Relaxed structures from a DFT study of iPrOH adsorbed on a free monolayer of MoS2

They can include metastable forms and reference structures, such as a clean host or a free molecule. Learned potentials proposed many of the starting structures, and made any amorphous part.

A slab (C3H8Mo16OS32), relaxed in r2SCAN+rVV10 with the first atom held:
60
Lattice="12.6927 0 0 -6.3464 10.9922 0 0 0 24" pbc="T T F"
S 1.587 0.916 5
S 4.762 0.915 5
S 7.934 0.916 5.001
S 11.107 0.917 4.998
S 0 3.663 5.002
S 3.175 3.664 5
S 6.346 3.663 4.999
S 9.52 3.664 4.998
S -1.586 6.412 5.001
S 1.587 6.413 5.001
S 4.76 6.412 5
S 7.934 6.413 4.999
S -3.171 9.159 5
S 0.001 9.16 5.002
S 3.173 9.16 5
S 6.348 9.16 4.998
Mo 0 1.829 6.557
Mo 3.175 1.832 6.554
Mo 6.348 1.832 6.556
Mo 9.521 1.833 6.556
Mo -1.588 4.58 6.555
Mo 1.589 4.581 6.555
Mo 4.761 4.58 6.556
Mo 7.933 4.581 6.553
Mo -3.173 7.328 6.556
Mo 0.001 7.328 6.557
Mo 3.174 7.328 6.556
Mo 6.347 7.329 6.555
Mo -4.758 10.075 6.554
Mo -1.585 10.076 6.556
Mo 1.588 10.077 6.557
Mo 4.761 10.076 6.552
S 1.591 0.913 8.108
S 4.761 0.916 8.111
S 7.936 0.917 8.113
S 11.104 0.912 8.108
S 0.002 3.665 8.108
S 3.174 3.664 8.111
S 6.348 3.665 8.11
S 9.516 3.664 8.109
S -1.587 6.411 8.112
S 1.588 6.412 8.112
S 4.761 6.412 8.111
S 7.933 6.411 8.11
S -3.173 9.16 8.111
S 0.001 9.161 8.112
S 3.176 9.162 8.111
S 6.346 9.162 8.111
H 0.07 1.764 10.31
H -1.419 3.57 10.597
O 11.021 2.701 10.926
H 11.12 0.138 11.198
C -0.473 1.986 11.243
H 0.715 3.745 11.655
C 11.786 0.68 11.871
H 12.653 0.052 12.084
C 0.431 2.808 12.142
H 1.349 2.262 12.371
H 11.252 0.87 12.805
H -0.08 3.044 13.078

A slab (C3H8Mo16OS32), relaxed in r2SCAN+rVV10 with the first atom held:
60
Lattice="12.6927 0 0 -6.3464 10.9922 0 0 0 24" pbc="T T F"
S 1.587 0.916 5
S 4.759 0.915 5
S 7.933 0.916 4.999
S 11.105 0.917 5
S -0.001 3.665 4.998
S 3.174 3.663 4.999
S 6.346 3.663 4.998
S 9.52 3.663 4.998
S -1.587 6.411 5.001
S 1.586 6.413 4.999
S 4.76 6.412 5
S 7.933 6.413 4.999
S -3.173 9.159 5.001
S -0.001 9.159 5
S 3.173 9.159 4.999
S 6.347 9.159 5
Mo 0.001 1.834 6.553
Mo 3.173 1.832 6.555
Mo 6.345 1.832 6.554
Mo 9.518 1.833 6.556
Mo -1.587 4.579 6.556
Mo 1.587 4.58 6.552
Mo 4.76 4.58 6.555
Mo 7.933 4.579 6.552
Mo -3.173 7.327 6.556
Mo -0.001 7.327 6.556
Mo 3.173 7.328 6.555
Mo 6.347 7.328 6.555
Mo -4.76 10.076 6.556
Mo -1.587 10.076 6.556
Mo 1.586 10.075 6.554
Mo 4.76 10.074 6.553
S 1.586 0.917 8.111
S 4.76 0.916 8.111
S 7.929 0.915 8.108
S 11.108 0.914 8.107
S 0.003 3.667 8.109
S 3.173 3.665 8.11
S 6.348 3.664 8.111
S 9.517 3.667 8.109
S -1.587 6.41 8.113
S 1.587 6.411 8.11
S 4.76 6.412 8.11
S 7.933 6.41 8.111
S -3.173 9.159 8.111
S 0 9.159 8.111
S 3.173 9.16 8.111
S 6.346 9.16 8.111
H 9.451 1.791 10.292
H -0.936 2.224 10.594
O -1.583 2.848 10.941
C 9.912 2.121 11.236
H 8.81 3.966 11.279
H 10.898 0.223 11.553
C 8.975 3.095 11.914
C 10.212 0.895 12.078
H 8.012 2.622 12.114
H 9.297 0.337 12.289
H 9.403 3.434 12.86
H 10.671 1.187 13.025

A slab (C3H8Mo16OS32), relaxed in r2SCAN+rVV10 with the first atom held:
60
Lattice="12.6927 0 0 -6.3464 10.9922 0 0 0 24" pbc="T T F"
S 1.587 0.916 5
S 4.761 0.917 4.997
S 7.933 0.916 4.997
S 11.108 0.918 4.997
S 0.001 3.664 5.001
S 3.174 3.666 4.999
S 6.347 3.665 4.999
S 9.521 3.667 4.998
S -1.585 6.412 5
S 1.588 6.412 5
S 4.76 6.412 4.998
S 7.935 6.413 4.998
S -3.172 9.16 4.997
S 0.002 9.159 4.998
S 3.174 9.16 4.998
S 6.349 9.161 4.996
Mo 0 1.833 6.555
Mo 3.175 1.833 6.553
Mo 6.348 1.833 6.554
Mo 9.519 1.834 6.551
Mo -1.585 4.58 6.555
Mo 1.588 4.58 6.556
Mo 4.761 4.581 6.555
Mo 7.934 4.582 6.554
Mo -3.172 7.329 6.554
Mo 0.001 7.328 6.555
Mo 3.175 7.329 6.555
Mo 6.348 7.329 6.551
Mo -4.758 10.074 6.555
Mo -1.585 10.076 6.551
Mo 1.588 10.077 6.553
Mo 4.762 10.076 6.551
S 1.591 0.916 8.108
S 4.761 0.915 8.108
S 7.934 0.917 8.108
S 11.103 0.917 8.106
S 0.001 3.664 8.112
S 3.175 3.664 8.11
S 6.348 3.665 8.109
S 9.52 3.664 8.109
S -1.586 6.413 8.111
S 1.588 6.413 8.111
S 4.763 6.414 8.11
S 7.933 6.414 8.11
S -3.17 9.16 8.108
S 0.001 9.161 8.109
S 3.177 9.162 8.11
S 6.347 9.157 8.105
H 6.235 10.99 10.314
H -4.161 10.598 10.64
O -4.792 9.944 10.961
H 5.629 8.746 11.165
C -6.017 10.622 11.254
H 1.244 1.538 11.702
C 5.746 9.588 11.85
H 4.763 10.02 12.041
C 0.567 0.817 12.169
H -0.371 1.333 12.385
H 6.154 9.212 12.79
H 1.01 0.487 13.112

A slab (C3H8Mo16OS32), relaxed in r2SCAN+rVV10 with the first atom held:
60
Lattice="12.6927 0 0 -6.3464 10.9922 0 0 0 24" pbc="T T F"
S 1.587 0.916 5
S 4.762 0.916 4.999
S 7.933 0.916 4.999
S 11.107 0.918 4.996
S 0.001 3.666 4.999
S 3.175 3.666 4.999
S 6.348 3.665 5
S 9.521 3.667 4.999
S -1.585 6.413 5.002
S 1.588 6.414 5.002
S 4.76 6.413 5
S 7.935 6.413 5
S -3.171 9.16 5
S 0.002 9.161 5.002
S 3.174 9.161 5.001
S 6.348 9.16 4.999
Mo -0.002 1.835 6.553
Mo 3.177 1.834 6.553
Mo 6.348 1.833 6.555
Mo 9.52 1.834 6.552
Mo -1.585 4.581 6.556
Mo 1.587 4.581 6.555
Mo 4.761 4.581 6.556
Mo 7.935 4.581 6.555
Mo -3.171 7.329 6.557
Mo 0.001 7.329 6.557
Mo 3.175 7.33 6.557
Mo 6.348 7.328 6.554
Mo -4.758 10.074 6.555
Mo -1.585 10.077 6.556
Mo 1.589 10.078 6.557
Mo 4.762 10.079 6.554
S 1.589 0.918 8.103
S 4.761 0.918 8.111
S 7.936 0.918 8.111
S 11.104 0.921 8.107
S 0.001 3.664 8.112
S 3.174 3.665 8.111
S 6.348 3.665 8.111
S 9.521 3.664 8.111
S -1.585 6.412 8.112
S 1.588 6.412 8.112
S 4.762 6.413 8.111
S 7.934 6.413 8.112
S -3.171 9.16 8.112
S 0.002 9.162 8.112
S 3.177 9.164 8.113
S 6.348 9.159 8.109
H 0.76 1.476 10.487
H 5.564 10.662 10.459
H -4.711 10.309 10.922
O 0.012 1.474 11.095
C 12.363 0.111 11.362
C -5.448 10.292 11.731
H 6.98 9.248 11.914
H 10.47 0.751 12.153
C 11.32 0.139 12.457
H -4.98 10.698 12.631
H 4.618 10.123 12.674
H 11.743 0.566 13.368
